Relaxed structures: P63mc BeO(10-10) on Pnma GeSe(100)

6 cells of BeO(10-10) on 4 of GeSe(100), with [1-21-1] along [021]; the film is strained by +2.0% and −3.7% in the plane and +0.6% along its normal. The learned potential PET-MAD placed the film on the substrate, for up to three pairs of terminations. DFT then relaxed up to 6 Å on each side of the interface, with the rest of the substrate held and the rest of the film rigid, and the same atoms of each slab alone.

The interface (84 Be, 40 Ge, 84 O and 40 Se atoms), relaxed in r2SCAN+rVV10:
248
Lattice="7.5709 4.5711 0 -7.5709 4.5711 0 0 0 56" pbc="T T F"
Ge -0.952 2.819 6.927
Ge 2.833 2.819 6.927
Ge -0.952 7.391 6.927
Ge 2.833 7.391 6.927
Se -6.628 4.536 7.139
Se -2.842 4.536 7.139
Se 0.943 4.536 7.139
Se 4.729 4.536 7.139
Se -0.948 2.262 9.4
Se 2.837 2.262 9.4
Se -0.948 6.833 9.4
Se 2.837 6.833 9.4
Ge -6.627 5.123 9.616
Ge -2.841 5.123 9.616
Ge 0.944 5.123 9.616
Ge 4.729 5.123 9.616
Ge -4.732 4.04 12.444
Ge -0.946 4.04 12.444
Ge 2.839 4.04 12.444
Ge 6.625 4.04 12.444
Se -2.839 2.337 12.711
Se 0.946 2.337 12.711
Se -2.839 6.908 12.711
Se 0.946 6.908 12.711
Se -4.732 4.623 14.94
Se -0.946 4.623 14.94
Se 2.839 4.623 14.94
Se 6.625 4.623 14.94
Ge -2.839 1.754 15.208
Ge 0.946 1.754 15.208
Ge -2.839 6.325 15.208
Ge 0.946 6.325 15.208
Ge -0.946 2.817 17.896
Ge 2.839 2.817 17.896
Ge -0.946 7.388 17.896
Ge 2.839 7.388 17.896
Se -6.625 4.519 18.163
Se -2.839 4.519 18.163
Se 0.946 4.519 18.163
Se 4.732 4.519 18.163
Se -0.946 2.234 20.392
Se 2.839 2.234 20.392
Se -0.946 6.805 20.392
Se 2.839 6.805 20.392
Ge -6.625 5.103 20.66
Ge -2.839 5.103 20.66
Ge 0.946 5.103 20.66
Ge 4.732 5.103 20.66
Ge -4.732 4.04 23.348
Ge -0.946 4.04 23.348
Ge 2.839 4.04 23.348
Ge 6.625 4.04 23.348
Se -2.839 2.337 23.616
Se 0.946 2.337 23.616
Se -2.839 6.908 23.616
Se 0.946 6.908 23.616
Se -4.732 4.623 25.844
Se -0.946 4.623 25.844
Se 2.839 4.623 25.844
Se 6.625 4.623 25.844
Ge -2.839 1.754 26.112
Ge 0.946 1.754 26.112
Ge -2.839 6.325 26.112
Ge 0.946 6.325 26.112
Ge -4.748 2.871 28.799
Ge -0.915 7.468 28.811
Ge -0.961 2.765 28.942
Ge 2.89 2.74 29.016
Se -2.813 4.521 29.019
Se 0.965 4.435 29.103
Se -6.606 4.617 29.112
Se 4.721 4.542 29.175
Se -0.921 6.845 31.265
Se 2.826 6.829 31.302
Se -0.964 2.22 31.51
Se 2.89 2.196 31.534
Ge -2.732 5.047 31.533
Ge 0.932 5.135 31.512
Ge 4.67 5.123 31.633
Ge -6.637 5.059 31.675
O 0.362 1.28 34.316
O -3.44 3.573 34.31
O 1.616 3.563 34.34
O -2.186 5.862 34.288
O 2.873 5.852 34.324
O -0.912 8.15 34.311
Be -0.923 2.077 34.444
Be -4.707 4.344 34.524
Be 0.348 4.349 34.485
Be 5.376 4.357 34.452
Be -3.463 6.647 34.483
Be 1.607 6.634 34.522
Be 1.478 2.145 34.985
O -0.891 3.555 35.015
O 4.158 3.552 35.03
Be -2.31 4.432 34.958
Be 2.74 4.425 34.975
O -4.677 5.832 35.038
O 0.366 5.838 35.023
O 5.424 5.843 35.013
Be -1.053 6.724 34.951
Be 4.005 6.716 34.963
O 1.63 8.119 35.04
Be 0.206 8.999 34.981
O 1.003 2.412 36.621
Be -0.398 3.267 36.637
Be 4.654 3.272 36.638
O -2.779 4.701 36.61
O 2.266 4.701 36.622
O 7.314 4.7 36.616
Be -4.178 5.557 36.65
Be 0.864 5.551 36.648
Be 5.913 5.556 36.633
O -1.52 6.983 36.608
O 3.53 6.986 36.616
Be 2.129 7.838 36.655
Be 0.844 0.998 37.389
O -1.518 2.411 37.401
O 3.531 2.413 37.405
Be -2.938 3.284 37.384
Be 2.106 3.284 37.388
O -5.301 4.696 37.407
O -0.257 4.695 37.403
O 4.794 4.698 37.401
Be -1.678 5.57 37.383
Be 3.37 5.569 37.387
O 1.004 6.98 37.406
Be -0.421 7.854 37.384
O 0.376 1.267 38.944
O -3.41 3.553 38.944
O 1.637 3.553 38.944
O -2.148 5.838 38.944
O 2.899 5.838 38.944
O -0.886 8.124 38.944
Be -1.039 2.137 38.957
Be -4.825 4.422 38.957
Be 0.222 4.422 38.957
Be 5.27 4.422 38.957
Be -3.563 6.708 38.957
Be 1.484 6.708 38.957
Be 1.483 2.135 39.74
Be -2.302 4.421 39.74
Be 2.745 4.421 39.74
Be -1.04 6.706 39.74
Be 4.007 6.706 39.74
Be 0.221 8.992 39.74
O -0.885 3.555 39.754
O 4.162 3.555 39.754
O -4.671 5.841 39.754
O 0.377 5.841 39.754
O 5.424 5.841 39.754
O 1.638 8.126 39.754
O 1.006 2.41 41.286
Be -0.409 3.28 41.3
Be 4.639 3.28 41.3
O -2.779 4.695 41.286
O 2.268 4.695 41.286
O 7.315 4.695 41.286
Be -4.194 5.565 41.3
Be 0.853 5.565 41.3
Be 5.901 5.565 41.3
O -1.517 6.981 41.286
O 3.53 6.981 41.286
Be 2.115 7.851 41.3
Be 0.852 0.992 42.083
O -1.516 2.413 42.096
O 3.531 2.413 42.096
Be -2.933 3.278 42.083
Be 2.114 3.278 42.083
O -5.302 4.698 42.096
O -0.254 4.698 42.096
O 4.793 4.698 42.096
Be -1.671 5.563 42.083
Be 3.376 5.563 42.083
O 1.007 6.984 42.096
Be -0.41 7.849 42.083
O 0.376 1.267 43.629
Be -1.039 2.137 43.643
O -3.41 3.553 43.629
O 1.637 3.553 43.629
Be -4.825 4.422 43.643
Be 0.222 4.422 43.643
Be 5.27 4.422 43.643
O -2.148 5.838 43.629
O 2.899 5.838 43.629
Be -3.563 6.708 43.643
Be 1.484 6.708 43.643
O -0.886 8.124 43.629
Be 1.483 2.135 44.426
O -0.885 3.555 44.439
O 4.162 3.555 44.439
Be -2.302 4.421 44.426
Be 2.745 4.421 44.426
O -4.671 5.841 44.439
O 0.377 5.841 44.439
O 5.424 5.841 44.439
Be -1.04 6.706 44.426
Be 4.007 6.706 44.426
O 1.638 8.126 44.439
Be 0.221 8.992 44.426
O 1.002 2.412 45.972
Be -0.418 3.286 45.993
Be 4.629 3.285 45.993
O -2.784 4.698 45.972
O 2.264 4.698 45.972
O 7.311 4.698 45.972
Be -4.204 5.571 45.993
Be 0.843 5.571 45.993
Be 5.891 5.571 45.993
O -1.522 6.983 45.972
O 3.525 6.983 45.972
Be 2.105 7.857 45.993
Be 0.866 0.984 46.72
Be -2.92 3.269 46.72
Be 2.128 3.269 46.72
Be -1.658 5.555 46.72
Be 3.389 5.555 46.72
Be -0.396 7.84 46.72
O -1.522 2.417 46.766
O 3.525 2.417 46.766
O -5.308 4.702 46.766
O -0.261 4.702 46.766
O 4.787 4.702 46.766
O 1.001 6.988 46.766
O 0.367 1.266 48.339
O -3.418 3.551 48.339
O 1.629 3.551 48.339
O -2.156 5.837 48.339
O 2.891 5.837 48.339
O -0.895 8.122 48.339
Be -1.048 2.146 48.418
Be -4.833 4.432 48.418
Be 0.214 4.432 48.418
Be 5.261 4.432 48.418
Be -3.572 6.718 48.418
Be 1.476 6.718 48.418
Be 1.614 2.058 48.836
Be -2.171 4.343 48.836
Be 2.876 4.343 48.836
Be -0.91 6.629 48.836
Be 4.138 6.629 48.836
Be 0.352 8.914 48.836
O -0.91 3.571 49.075
O 4.137 3.571 49.075
O -4.696 5.856 49.075
O 0.351 5.856 49.075
O 5.399 5.856 49.075
O 1.613 8.142 49.075

The strained slab of P63mc BeO(10-10) alone (84 Be and 84 O atoms), relaxed in r2SCAN+rVV10:
168
Lattice="7.5709 4.5711 0 -7.5709 4.5711 0 0 0 28" pbc="T T F"
O 0.355 1.277 6.607
O -3.43 3.562 6.607
O 1.617 3.562 6.607
O -2.169 5.848 6.607
O 2.879 5.848 6.607
O -0.907 8.133 6.607
Be -0.905 2.049 6.835
Be -4.69 4.335 6.835
Be 0.357 4.335 6.835
Be 5.404 4.335 6.835
Be -3.429 6.62 6.835
Be 1.619 6.62 6.835
Be 1.481 2.137 7.257
O -0.886 3.541 7.337
O 4.161 3.541 7.337
Be -2.305 4.422 7.257
Be 2.742 4.422 7.257
O -4.671 5.826 7.337
O 0.376 5.826 7.337
O 5.423 5.826 7.337
Be -1.043 6.708 7.257
Be 4.004 6.708 7.257
O 1.638 8.112 7.337
Be 0.219 8.993 7.257
O 1.006 2.407 8.921
O -2.78 4.692 8.921
O 2.267 4.692 8.921
O 7.315 4.692 8.921
O -1.518 6.978 8.921
O 3.529 6.978 8.921
Be -0.393 3.26 8.961
Be 4.654 3.261 8.961
Be -4.179 5.546 8.961
Be 0.868 5.546 8.961
Be 5.916 5.546 8.961
Be 2.13 7.832 8.961
Be 0.845 0.991 9.693
O -1.516 2.403 9.714
O 3.531 2.403 9.714
Be -2.94 3.277 9.693
Be 2.107 3.277 9.693
O -5.302 4.689 9.714
O -0.254 4.689 9.714
O 4.793 4.689 9.714
Be -1.679 5.562 9.693
Be 3.369 5.562 9.693
O 1.007 6.974 9.714
Be -0.417 7.848 9.693
O 0.378 1.259 11.252
Be -1.037 2.129 11.266
O -3.407 3.544 11.252
O 1.64 3.544 11.252
Be -4.822 4.414 11.266
Be 0.225 4.414 11.266
Be 5.272 4.414 11.266
O -2.146 5.83 11.252
O 2.902 5.83 11.252
Be -3.56 6.7 11.266
Be 1.487 6.7 11.266
O -0.884 8.115 11.252
Be 1.486 2.127 12.049
Be -2.3 4.412 12.049
Be 2.748 4.412 12.049
Be -1.038 6.698 12.049
Be 4.009 6.698 12.049
Be 0.224 8.983 12.049
O -0.883 3.547 12.062
O 4.165 3.547 12.062
O -4.668 5.833 12.062
O 0.379 5.833 12.062
O 5.426 5.833 12.062
O 1.641 8.118 12.062
O 1.009 2.401 13.595
Be -0.406 3.271 13.609
Be 4.641 3.271 13.609
O -2.776 4.687 13.595
O 2.271 4.687 13.595
O 7.318 4.687 13.595
Be -4.191 5.557 13.609
Be 0.856 5.557 13.609
Be 5.903 5.557 13.609
O -1.515 6.973 13.595
O 3.533 6.973 13.595
Be 2.118 7.843 13.609
Be 0.855 0.984 14.392
O -1.514 2.404 14.405
O 3.534 2.404 14.405
Be -2.931 3.27 14.392
Be 2.117 3.27 14.392
O -5.299 4.69 14.405
O -0.252 4.69 14.405
O 4.795 4.69 14.405
Be -1.669 5.555 14.392
Be 3.378 5.555 14.392
O 1.01 6.975 14.405
Be -0.407 7.841 14.392
O 0.378 1.259 15.938
O -3.407 3.544 15.938
O 1.64 3.544 15.938
O -2.146 5.83 15.938
O 2.902 5.83 15.938
O -0.884 8.115 15.938
Be -1.037 2.129 15.951
Be -4.822 4.414 15.951
Be 0.225 4.414 15.951
Be 5.272 4.414 15.951
Be -3.56 6.7 15.951
Be 1.487 6.7 15.951
Be 1.486 2.127 16.735
O -0.883 3.547 16.748
O 4.165 3.547 16.748
Be -2.3 4.412 16.735
Be 2.748 4.412 16.735
O -4.668 5.833 16.748
O 0.379 5.833 16.748
O 5.426 5.833 16.748
Be -1.038 6.698 16.735
Be 4.009 6.698 16.735
O 1.641 8.118 16.748
Be 0.224 8.983 16.735
O 1.004 2.404 18.281
Be -0.416 3.277 18.302
Be 4.631 3.277 18.302
O -2.781 4.689 18.281
O 2.266 4.689 18.281
O 7.313 4.69 18.281
Be -4.201 5.563 18.302
Be 0.846 5.563 18.302
Be 5.893 5.563 18.302
O -1.519 6.975 18.281
O 3.528 6.975 18.281
Be 2.108 7.848 18.302
Be 0.868 0.976 19.029
Be -2.917 3.261 19.029
Be 2.13 3.261 19.029
Be -1.655 5.547 19.029
Be 3.392 5.547 19.029
Be -0.393 7.832 19.029
O -1.52 2.409 19.075
O 3.527 2.409 19.075
O -5.305 4.694 19.075
O -0.258 4.694 19.075
O 4.789 4.694 19.075
O 1.004 6.98 19.075
O 0.37 1.257 20.648
O -3.416 3.543 20.648
O 1.632 3.543 20.648
O -2.154 5.828 20.648
O 2.894 5.828 20.648
O -0.892 8.114 20.648
Be -1.045 2.138 20.727
Be -4.831 4.424 20.727
Be 0.216 4.424 20.727
Be 5.264 4.424 20.727
Be -3.569 6.709 20.727
Be 1.478 6.709 20.727
Be 1.617 2.049 21.144
Be -2.169 4.335 21.144
Be 2.878 4.335 21.144
Be -0.907 6.62 21.144
Be 4.14 6.62 21.144
Be 0.355 8.906 21.144
O -0.908 3.562 21.384
O 4.139 3.562 21.384
O -4.693 5.848 21.384
O 0.354 5.848 21.384
O 5.401 5.848 21.384
O 1.616 8.133 21.384
